Relaxed surfaces of Ta10N8Au9Pd (Pmm2)

Miller indices refer to the conventional cell with roughly a = 2.9 Å, b = 25.4 Å, c = 5.1 Å. A slab's termination, or an adsorbate's site, needn't be the most stable one. Unless it was free, the lattice is the bulk crystal's, which may come from another functional.

A (010) slab (9 Au, 8 N, 1 Pd and 10 Ta atoms), relaxed in RPBE with the first 14 atoms held:
28
Lattice="2.9744 0 0 0 5.1463 0 0 0 38.373" pbc="T T F"
Au 1.487 2.568 6.163
Pd 0 0.001 6.287
Au 0 1.716 8.591
Au 1.487 4.289 8.583
Au 1.487 0.857 11.03
Au 0 3.429 11.022
Ta 0 0.001 13.303
Ta 1.487 2.575 13.3
N 1.487 0.859 14.771
N 0 3.431 14.771
Ta 0 0.001 16.21
Ta 1.487 2.574 16.209
N 1.487 0.858 17.666
N 0 3.431 17.666
Ta 0 0 19.119
Ta 1.487 2.573 19.119
N 1.487 0.858 20.578
N 0 3.431 20.578
Ta 0 0 22.03
Ta 1.487 2.573 22.03
N 1.487 0.858 23.477
N 0 3.431 23.477
Ta 0 0 24.939
Ta 1.487 2.574 24.939
Au 1.487 0.858 27.203
Au 0 3.431 27.203
Au 0 1.717 29.63
Au 1.487 4.29 29.63

A (010) slab with H added as an adsorbate (36 Au, 1 H, 32 N, 4 Pd and 40 Ta atoms), relaxed in RPBE with the first 56 atoms held:
113
Lattice="5.9487 5.1463 0 -5.9487 5.1463 0 0 0 38.373" pbc="T T F"
Au 0 1.717 6.242
Au -4.462 4.29 6.241
Au -1.487 4.29 6.241
Au 1.487 4.29 6.241
Au 4.462 4.29 6.241
Au -2.974 6.864 6.242
Au 0 6.864 6.242
Au 2.974 6.864 6.242
Au -2.974 3.432 8.669
Au 0 3.432 8.669
Au 2.974 3.432 8.669
Au -4.462 6.005 8.67
Au -1.487 6.005 8.67
Au 1.487 6.005 8.67
Au 4.462 6.005 8.67
Au 0 8.578 8.669
Ta 0 0.001 10.935
Ta -1.487 2.575 10.932
Ta 1.487 2.575 10.932
Ta -2.974 5.147 10.935
Ta 0 5.147 10.935
Ta 2.974 5.147 10.935
Ta -1.487 7.721 10.932
Ta 1.487 7.721 10.932
N -2.974 3.431 12.402
N 0 3.431 12.402
N 2.974 3.431 12.402
N -4.462 6.005 12.402
N -1.487 6.005 12.402
N 1.487 6.005 12.402
N 4.462 6.005 12.402
N 0 8.578 12.402
Ta 0 0.001 13.842
Ta -1.487 2.574 13.841
Ta 1.487 2.574 13.841
Ta -2.974 5.147 13.842
Ta 0 5.147 13.842
Ta 2.974 5.147 13.842
Ta -1.487 7.72 13.841
Ta 1.487 7.72 13.841
N -2.974 3.431 15.297
N 0 3.431 15.297
N 2.974 3.431 15.297
N -4.462 6.004 15.298
N -1.487 6.004 15.298
N 1.487 6.004 15.298
N 4.462 6.004 15.298
N 0 8.577 15.297
Ta 0 0.001 16.752
Ta -1.487 2.574 16.752
Ta 1.487 2.574 16.752
Ta -2.974 5.147 16.752
Ta 0 5.147 16.752
Ta 2.974 5.147 16.752
Ta -1.487 7.72 16.752
Ta 1.487 7.72 16.752
N -2.974 3.431 18.205
N 0 3.431 18.205
N 2.974 3.431 18.205
N -4.462 6.005 18.205
N -1.487 6.005 18.205
N 1.487 6.005 18.205
N 4.461 6.005 18.205
N -0.001 8.577 18.205
Ta 0 0.002 19.664
Ta -1.487 2.574 19.666
Ta 1.487 2.574 19.665
Ta -2.974 5.148 19.664
Ta 0 5.148 19.665
Ta 2.974 5.148 19.665
Ta -1.487 7.721 19.666
Ta 1.487 7.721 19.665
N -2.973 3.432 21.103
N 0 3.431 21.103
N 2.974 3.431 21.103
N -4.462 6.002 21.102
N -1.488 6.005 21.103
N 1.487 6.006 21.103
N 4.463 6.005 21.103
N -0.001 8.579 21.103
Ta 0.002 0.001 22.576
Ta -1.487 2.577 22.578
Ta 1.487 2.572 22.576
Ta -2.976 5.148 22.576
Ta 0 5.147 22.572
Ta 2.974 5.147 22.572
Ta -1.487 7.723 22.578
Ta 1.487 7.723 22.573
Au -4.462 6.001 24.847
Au -1.492 6.001 24.848
Au 1.487 6 24.845
Au 4.466 6.001 24.848
Au -2.976 3.426 24.854
Au 0 3.425 24.856
Au 2.975 3.425 24.856
Au 0.002 8.572 24.854
Au -0.001 1.709 27.287
Au -4.462 4.282 27.301
Au -1.492 4.283 27.297
Au 1.487 4.289 27.305
Au 4.467 4.283 27.297
Au -2.973 6.855 27.287
Au 0 6.852 27.285
Au 2.975 6.852 27.285
Pd -2.972 5.141 29.6
Pd -0.016 5.153 29.638
Pd 2.99 5.153 29.638
Pd -0.003 10.287 29.6
Au 1.487 2.549 29.717
Au -1.467 2.581 29.712
Au -1.507 7.727 29.712
Au 1.487 7.777 29.751
H 1.487 5.874 30.256

A (010) slab with H added as an adsorbate (36 Au, 1 H, 32 N, 4 Pd and 40 Ta atoms), relaxed in RPBE with the first 56 atoms held:
113
Lattice="5.9487 5.1463 0 -5.9487 5.1463 0 0 0 38.373" pbc="T T F"
Au 0 1.717 6.242
Au -4.462 4.29 6.241
Au -1.487 4.29 6.241
Au 1.487 4.29 6.241
Au 4.462 4.29 6.241
Au -2.974 6.864 6.242
Au 0 6.864 6.242
Au 2.974 6.864 6.242
Au -2.974 3.432 8.669
Au 0 3.432 8.669
Au 2.974 3.432 8.669
Au -4.462 6.005 8.67
Au -1.487 6.005 8.67
Au 1.487 6.005 8.67
Au 4.462 6.005 8.67
Au 0 8.578 8.669
Ta 0 0.001 10.935
Ta -1.487 2.575 10.932
Ta 1.487 2.575 10.932
Ta -2.974 5.147 10.935
Ta 0 5.147 10.935
Ta 2.974 5.147 10.935
Ta -1.487 7.721 10.932
Ta 1.487 7.721 10.932
N -2.974 3.431 12.402
N 0 3.431 12.402
N 2.974 3.431 12.402
N -4.462 6.005 12.402
N -1.487 6.005 12.402
N 1.487 6.005 12.402
N 4.462 6.005 12.402
N 0 8.578 12.402
Ta 0 0.001 13.842
Ta -1.487 2.574 13.841
Ta 1.487 2.574 13.841
Ta -2.974 5.147 13.842
Ta 0 5.147 13.842
Ta 2.974 5.147 13.842
Ta -1.487 7.72 13.841
Ta 1.487 7.72 13.841
N -2.974 3.431 15.297
N 0 3.431 15.297
N 2.974 3.431 15.297
N -4.462 6.004 15.298
N -1.487 6.004 15.298
N 1.487 6.004 15.298
N 4.462 6.004 15.298
N 0 8.577 15.297
Ta 0 0.001 16.752
Ta -1.487 2.574 16.752
Ta 1.487 2.574 16.752
Ta -2.974 5.147 16.752
Ta 0 5.147 16.752
Ta 2.974 5.147 16.752
Ta -1.487 7.72 16.752
Ta 1.487 7.72 16.752
N -2.974 3.431 18.205
N 0 3.431 18.204
N 2.974 3.431 18.204
N -4.462 6.004 18.205
N -1.487 6.005 18.205
N 1.487 6.005 18.204
N 4.462 6.005 18.205
N 0 8.578 18.205
Ta 0 0.001 19.664
Ta -1.487 2.574 19.664
Ta 1.487 2.574 19.663
Ta -2.974 5.147 19.664
Ta 0 5.147 19.663
Ta 2.974 5.147 19.663
Ta -1.487 7.72 19.664
Ta 1.487 7.72 19.665
N -2.974 3.431 21.102
N -0.001 3.431 21.101
N 2.975 3.431 21.101
N -4.462 6.004 21.102
N -1.487 6.004 21.1
N 1.487 6.004 21.1
N 4.461 6.004 21.1
N 0 8.577 21.102
Ta -0.001 0.001 22.571
Ta -1.487 2.574 22.573
Ta 1.487 2.576 22.571
Ta -2.973 5.147 22.571
Ta 0.001 5.147 22.572
Ta 2.974 5.147 22.572
Ta -1.488 7.721 22.573
Ta 1.487 7.72 22.575
Au -2.975 3.425 24.85
Au 0.001 3.428 24.847
Au 2.974 3.428 24.847
Au -4.462 6.005 24.836
Au -1.485 6.006 24.843
Au 1.487 6.002 24.846
Au 4.459 6.006 24.843
Au 0 8.571 24.85
Au -0.004 1.699 27.278
Au -4.462 4.287 27.275
Au -1.479 4.278 27.287
Au 1.487 4.277 27.287
Au 4.453 4.278 27.287
Au -2.971 6.846 27.278
Au 0.002 6.857 27.289
Au 2.972 6.857 27.289
Pd -2.975 5.111 29.63
Pd 0.001 5.148 29.581
Pd 2.974 5.148 29.581
Pd 0 10.257 29.63
Au -1.458 2.536 29.703
Au 1.487 2.574 29.706
Au -1.516 7.683 29.703
Au 1.487 7.667 29.755
H -4.462 4.433 30.327

A (010) slab with H added as an adsorbate (36 Au, 1 H, 32 N, 4 Pd and 40 Ta atoms), relaxed in RPBE with the first 56 atoms held:
113
Lattice="5.9487 5.1463 0 -5.9487 5.1463 0 0 0 38.373" pbc="T T F"
Au 0 1.717 6.242
Au -4.462 4.29 6.241
Au -1.487 4.29 6.241
Au 1.487 4.29 6.241
Au 4.462 4.29 6.241
Au -2.974 6.864 6.242
Au 0 6.864 6.242
Au 2.974 6.864 6.242
Au -2.974 3.432 8.669
Au 0 3.432 8.669
Au 2.974 3.432 8.669
Au -4.462 6.005 8.67
Au -1.487 6.005 8.67
Au 1.487 6.005 8.67
Au 4.462 6.005 8.67
Au 0 8.578 8.669
Ta 0 0.001 10.935
Ta -1.487 2.575 10.932
Ta 1.487 2.575 10.932
Ta -2.974 5.147 10.935
Ta 0 5.147 10.935
Ta 2.974 5.147 10.935
Ta -1.487 7.721 10.932
Ta 1.487 7.721 10.932
N -2.974 3.431 12.402
N 0 3.431 12.402
N 2.974 3.431 12.402
N -4.462 6.005 12.402
N -1.487 6.005 12.402
N 1.487 6.005 12.402
N 4.462 6.005 12.402
N 0 8.578 12.402
Ta 0 0.001 13.842
Ta -1.487 2.574 13.841
Ta 1.487 2.574 13.841
Ta -2.974 5.147 13.842
Ta 0 5.147 13.842
Ta 2.974 5.147 13.842
Ta -1.487 7.72 13.841
Ta 1.487 7.72 13.841
N -2.974 3.431 15.297
N 0 3.431 15.297
N 2.974 3.431 15.297
N -4.462 6.004 15.298
N -1.487 6.004 15.298
N 1.487 6.004 15.298
N 4.462 6.004 15.298
N 0 8.577 15.297
Ta 0 0.001 16.752
Ta -1.487 2.574 16.752
Ta 1.487 2.574 16.752
Ta -2.974 5.147 16.752
Ta 0 5.147 16.752
Ta 2.974 5.147 16.752
Ta -1.487 7.72 16.752
Ta 1.487 7.72 16.752
N -2.974 3.431 18.204
N 0 3.431 18.205
N 2.974 3.431 18.204
N -4.462 6.004 18.204
N -1.487 6.004 18.204
N 1.487 6.004 18.204
N 4.462 6.004 18.204
N 0 8.577 18.204
Ta 0 0.001 19.662
Ta -1.487 2.574 19.663
Ta 1.487 2.574 19.663
Ta -2.974 5.147 19.663
Ta 0 5.147 19.663
Ta 2.974 5.147 19.663
Ta -1.487 7.72 19.663
Ta 1.487 7.72 19.663
N -2.974 3.431 21.1
N 0 3.431 21.102
N 2.974 3.431 21.1
N -4.462 6.004 21.099
N -1.487 6.003 21.101
N 1.487 6.003 21.101
N 4.462 6.004 21.099
N 0 8.576 21.1
Ta 0 0.002 22.57
Ta -1.489 2.573 22.572
Ta 1.489 2.573 22.572
Ta -2.977 5.145 22.57
Ta 0 5.146 22.568
Ta 2.977 5.145 22.57
Ta -1.487 7.722 22.572
Ta 1.487 7.722 22.572
Au -2.984 3.42 24.844
Au 0 3.424 24.849
Au 2.984 3.42 24.844
Au -4.462 6.003 24.842
Au -1.49 6.004 24.836
Au 1.49 6.004 24.836
Au 4.462 6.003 24.842
Au 0 8.582 24.846
Au 0 1.699 27.284
Au -4.458 4.274 27.293
Au -1.489 4.281 27.27
Au 1.489 4.281 27.27
Au 4.458 4.274 27.293
Au 0 6.849 27.256
Au -2.98 6.853 27.282
Au 2.98 6.853 27.282
Pd -2.961 5.126 29.594
Pd 0 5.122 29.604
Pd 2.961 5.126 29.594
Pd 0 10.271 29.582
Au -1.494 2.545 29.714
Au 1.494 2.545 29.714
Au -1.488 7.7 29.708
Au 1.488 7.7 29.708
H 0 5.157 31.148

A (010) slab with OH added as an adsorbate (36 Au, 1 H, 32 N, 1 O, 4 Pd and 40 Ta atoms), relaxed in RPBE with the first 56 atoms held:
114
Lattice="5.9487 5.1463 0 -5.9487 5.1463 0 0 0 38.373" pbc="T T F"
Au 0 1.717 6.242
Au -4.462 4.29 6.241
Au -1.487 4.29 6.241
Au 1.487 4.29 6.241
Au 4.462 4.29 6.241
Au -2.974 6.864 6.242
Au 0 6.864 6.242
Au 2.974 6.864 6.242
Au -2.974 3.432 8.669
Au 0 3.432 8.669
Au 2.974 3.432 8.669
Au -4.462 6.005 8.67
Au -1.487 6.005 8.67
Au 1.487 6.005 8.67
Au 4.462 6.005 8.67
Au 0 8.578 8.669
Ta 0 0.001 10.935
Ta -1.487 2.575 10.932
Ta 1.487 2.575 10.932
Ta -2.974 5.147 10.935
Ta 0 5.147 10.935
Ta 2.974 5.147 10.935
Ta -1.487 7.721 10.932
Ta 1.487 7.721 10.932
N -2.974 3.431 12.402
N 0 3.431 12.402
N 2.974 3.431 12.402
N -4.462 6.005 12.402
N -1.487 6.005 12.402
N 1.487 6.005 12.402
N 4.462 6.005 12.402
N 0 8.578 12.402
Ta 0 0.001 13.842
Ta -1.487 2.574 13.841
Ta 1.487 2.574 13.841
Ta -2.974 5.147 13.842
Ta 0 5.147 13.842
Ta 2.974 5.147 13.842
Ta -1.487 7.72 13.841
Ta 1.487 7.72 13.841
N -2.974 3.431 15.297
N 0 3.431 15.297
N 2.974 3.431 15.297
N -4.462 6.004 15.298
N -1.487 6.004 15.298
N 1.487 6.004 15.298
N 4.462 6.004 15.298
N 0 8.577 15.297
Ta 0 0.001 16.752
Ta -1.487 2.574 16.752
Ta 1.487 2.574 16.752
Ta -2.974 5.147 16.752
Ta 0 5.147 16.752
Ta 2.974 5.147 16.752
Ta -1.487 7.72 16.752
Ta 1.487 7.72 16.752
N -2.974 3.432 18.205
N 0 3.432 18.205
N 2.974 3.432 18.204
N -4.462 6.005 18.205
N -1.487 6.005 18.204
N 1.487 6.005 18.205
N 4.462 6.005 18.205
N 0 8.578 18.204
Ta 0 0.002 19.664
Ta -1.487 2.575 19.664
Ta 1.487 2.575 19.664
Ta -2.974 5.148 19.663
Ta 0 5.148 19.663
Ta 2.974 5.148 19.664
Ta -1.487 7.721 19.663
Ta 1.487 7.721 19.664
N -2.975 3.433 21.102
N 0 3.433 21.102
N 2.973 3.432 21.1
N -4.462 6.005 21.1
N -1.487 6.006 21.101
N 1.487 6.005 21.1
N 4.462 6.005 21.101
N 0.001 8.578 21.1
Ta -0.001 0.001 22.572
Ta -1.487 2.576 22.574
Ta 1.487 2.577 22.576
Ta -2.974 5.15 22.569
Ta 0 5.15 22.569
Ta 2.976 5.148 22.572
Ta -1.487 7.725 22.569
Ta 1.487 7.723 22.576
Au -4.464 6.008 24.841
Au -1.487 6.009 24.835
Au 1.49 6.008 24.841
Au 4.462 6.005 24.83
Au -2.975 3.429 24.851
Au 0 3.429 24.851
Au 2.967 3.43 24.852
Au 0.007 8.576 24.852
Au 0.02 1.715 27.262
Au -4.434 4.296 27.326
Au -1.487 4.295 27.288
Au 1.46 4.296 27.326
Au 4.462 4.322 27.251
Au -2.971 6.859 27.279
Au -0.003 6.859 27.279
Au 2.955 6.861 27.262
Au -1.487 2.434 29.647
Pd -5.917 5.14 29.585
Pd 2.943 5.14 29.585
Au -1.487 7.851 29.641
Au 1.504 2.537 29.706
Pd -2.953 5.098 29.656
Pd -0.022 5.098 29.656
Au 1.471 7.684 29.706
O -1.487 5.116 31.26
H -1.487 6.008 31.653

A (010) slab with OH added as an adsorbate (36 Au, 1 H, 32 N, 1 O, 4 Pd and 40 Ta atoms), relaxed in RPBE with the first 56 atoms held:
114
Lattice="5.9487 5.1463 0 -5.9487 5.1463 0 0 0 38.373" pbc="T T F"
Au 0 1.717 6.242
Au -4.462 4.29 6.241
Au -1.487 4.29 6.241
Au 1.487 4.29 6.241
Au 4.462 4.29 6.241
Au -2.974 6.864 6.242
Au 0 6.864 6.242
Au 2.974 6.864 6.242
Au -2.974 3.432 8.669
Au 0 3.432 8.669
Au 2.974 3.432 8.669
Au -4.462 6.005 8.67
Au -1.487 6.005 8.67
Au 1.487 6.005 8.67
Au 4.462 6.005 8.67
Au 0 8.578 8.669
Ta 0 0.001 10.935
Ta -1.487 2.575 10.932
Ta 1.487 2.575 10.932
Ta -2.974 5.147 10.935
Ta 0 5.147 10.935
Ta 2.974 5.147 10.935
Ta -1.487 7.721 10.932
Ta 1.487 7.721 10.932
N -2.974 3.431 12.402
N 0 3.431 12.402
N 2.974 3.431 12.402
N -4.462 6.005 12.402
N -1.487 6.005 12.402
N 1.487 6.005 12.402
N 4.462 6.005 12.402
N 0 8.578 12.402
Ta 0 0.001 13.842
Ta -1.487 2.574 13.841
Ta 1.487 2.574 13.841
Ta -2.974 5.147 13.842
Ta 0 5.147 13.842
Ta 2.974 5.147 13.842
Ta -1.487 7.72 13.841
Ta 1.487 7.72 13.841
N -2.974 3.431 15.297
N 0 3.431 15.297
N 2.974 3.431 15.297
N -4.462 6.004 15.298
N -1.487 6.004 15.298
N 1.487 6.004 15.298
N 4.462 6.004 15.298
N 0 8.577 15.297
Ta 0 0.001 16.752
Ta -1.487 2.574 16.752
Ta 1.487 2.574 16.752
Ta -2.974 5.147 16.752
Ta 0 5.147 16.752
Ta 2.974 5.147 16.752
Ta -1.487 7.72 16.752
Ta 1.487 7.72 16.752
N -2.974 3.432 18.204
N 0 3.431 18.205
N 2.974 3.431 18.205
N -4.461 6.005 18.204
N -1.487 6.005 18.204
N 1.487 6.005 18.204
N 4.462 6.005 18.204
N 0 8.578 18.204
Ta 0 0.001 19.663
Ta -1.487 2.574 19.664
Ta 1.487 2.574 19.665
Ta -2.974 5.148 19.663
Ta 0 5.148 19.663
Ta 2.974 5.148 19.663
Ta -1.487 7.721 19.664
Ta 1.487 7.721 19.663
N -2.973 3.431 21.1
N 0 3.432 21.102
N 2.975 3.432 21.102
N -4.461 6.004 21.101
N -1.487 6.004 21.1
N 1.487 6.006 21.101
N 4.462 6.004 21.1
N -0.001 8.578 21.1
Ta -1.487 2.576 22.575
Ta 1.488 2.575 22.574
Ta -5.947 5.146 22.572
Ta -2.975 5.146 22.572
Ta 0 5.149 22.569
Ta 2.975 5.149 22.568
Ta -1.486 7.722 22.575
Ta 1.488 7.725 22.569
Au 0.001 3.428 24.85
Au 2.975 3.427 24.85
Au -4.461 6.001 24.831
Au -1.486 6.007 24.84
Au 1.488 6.009 24.836
Au 4.463 6.007 24.84
Au -2.966 3.428 24.851
Au -0.006 8.575 24.852
Au -0.018 1.704 27.255
Au -4.458 4.308 27.254
Au -1.458 4.286 27.322
Au 1.491 4.286 27.28
Au 4.439 4.286 27.322
Au -2.95 6.85 27.255
Au 0.008 6.851 27.284
Au 2.972 6.851 27.284
Au 1.491 2.426 29.645
Pd -2.936 5.139 29.58
Pd 5.918 5.139 29.58
Au 1.491 7.85 29.649
Au -1.507 2.518 29.702
Pd 0.028 5.055 29.652
Pd 2.954 5.055 29.651
Au -1.46 7.664 29.702
O 1.491 5.243 31.25
H 1.491 4.398 31.737

A (010) slab with OH added as an adsorbate (36 Au, 1 H, 32 N, 1 O, 4 Pd and 40 Ta atoms), relaxed in RPBE with the first 56 atoms held:
114
Lattice="5.9487 5.1463 0 -5.9487 5.1463 0 0 0 38.373" pbc="T T F"
Au 0 1.717 6.242
Au -4.462 4.29 6.241
Au -1.487 4.29 6.241
Au 1.487 4.29 6.241
Au 4.462 4.29 6.241
Au -2.974 6.864 6.242
Au 0 6.864 6.242
Au 2.974 6.864 6.242
Au -2.974 3.432 8.669
Au 0 3.432 8.669
Au 2.974 3.432 8.669
Au -4.462 6.005 8.67
Au -1.487 6.005 8.67
Au 1.487 6.005 8.67
Au 4.462 6.005 8.67
Au 0 8.578 8.669
Ta 0 0.001 10.935
Ta -1.487 2.575 10.932
Ta 1.487 2.575 10.932
Ta -2.974 5.147 10.935
Ta 0 5.147 10.935
Ta 2.974 5.147 10.935
Ta -1.487 7.721 10.932
Ta 1.487 7.721 10.932
N -2.974 3.431 12.402
N 0 3.431 12.402
N 2.974 3.431 12.402
N -4.462 6.005 12.402
N -1.487 6.005 12.402
N 1.487 6.005 12.402
N 4.462 6.005 12.402
N 0 8.578 12.402
Ta 0 0.001 13.842
Ta -1.487 2.574 13.841
Ta 1.487 2.574 13.841
Ta -2.974 5.147 13.842
Ta 0 5.147 13.842
Ta 2.974 5.147 13.842
Ta -1.487 7.72 13.841
Ta 1.487 7.72 13.841
N -2.974 3.431 15.297
N 0 3.431 15.297
N 2.974 3.431 15.297
N -4.462 6.004 15.298
N -1.487 6.004 15.298
N 1.487 6.004 15.298
N 4.462 6.004 15.298
N 0 8.577 15.297
Ta 0 0.001 16.752
Ta -1.487 2.574 16.752
Ta 1.487 2.574 16.752
Ta -2.974 5.147 16.752
Ta 0 5.147 16.752
Ta 2.974 5.147 16.752
Ta -1.487 7.72 16.752
Ta 1.487 7.72 16.752
N -2.974 3.431 18.204
N 0 3.431 18.205
N 2.974 3.431 18.204
N -4.462 6.004 18.204
N -1.487 6.005 18.204
N 1.487 6.005 18.204
N 4.462 6.004 18.204
N 0 8.577 18.204
Ta 0 0 19.662
Ta -1.487 2.574 19.663
Ta 1.487 2.574 19.663
Ta -2.974 5.147 19.663
Ta 0 5.147 19.663
Ta 2.974 5.147 19.663
Ta -1.487 7.72 19.663
Ta 1.487 7.72 19.663
N -2.974 3.431 21.1
N 0 3.431 21.101
N 2.974 3.431 21.1
N -4.462 6.003 21.099
N -1.487 6.003 21.101
N 1.487 6.003 21.101
N 4.462 6.003 21.099
N 0 8.575 21.099
Ta 0 -0.001 22.569
Ta -1.488 2.573 22.573
Ta 1.488 2.573 22.573
Ta -2.977 5.145 22.57
Ta 0 5.146 22.567
Ta 2.977 5.145 22.57
Ta -1.488 7.722 22.572
Ta 1.488 7.722 22.572
Au -2.972 3.422 24.846
Au 2.972 3.422 24.846
Au -4.463 6.002 24.833
Au -1.49 6.003 24.838
Au 1.49 6.003 24.838
Au 4.463 6.002 24.833
Au 0 8.57 24.847
Au 0 3.423 24.855
Au 0 1.691 27.272
Au -4.454 4.265 27.268
Au -1.47 4.281 27.304
Au 1.47 4.281 27.304
Au 4.454 4.265 27.268
Au -2.977 6.846 27.262
Au 0 6.828 27.279
Au 2.977 6.846 27.262
Pd -2.979 5.107 29.578
Pd 2.979 5.107 29.578
Pd 0 10.249 29.563
Au -1.506 2.488 29.684
Au 1.506 2.488 29.684
Pd 0 5.099 29.665
Au -1.5 7.711 29.679
Au 1.5 7.711 29.679
O 0 5.032 31.658
H 0 5.952 31.982
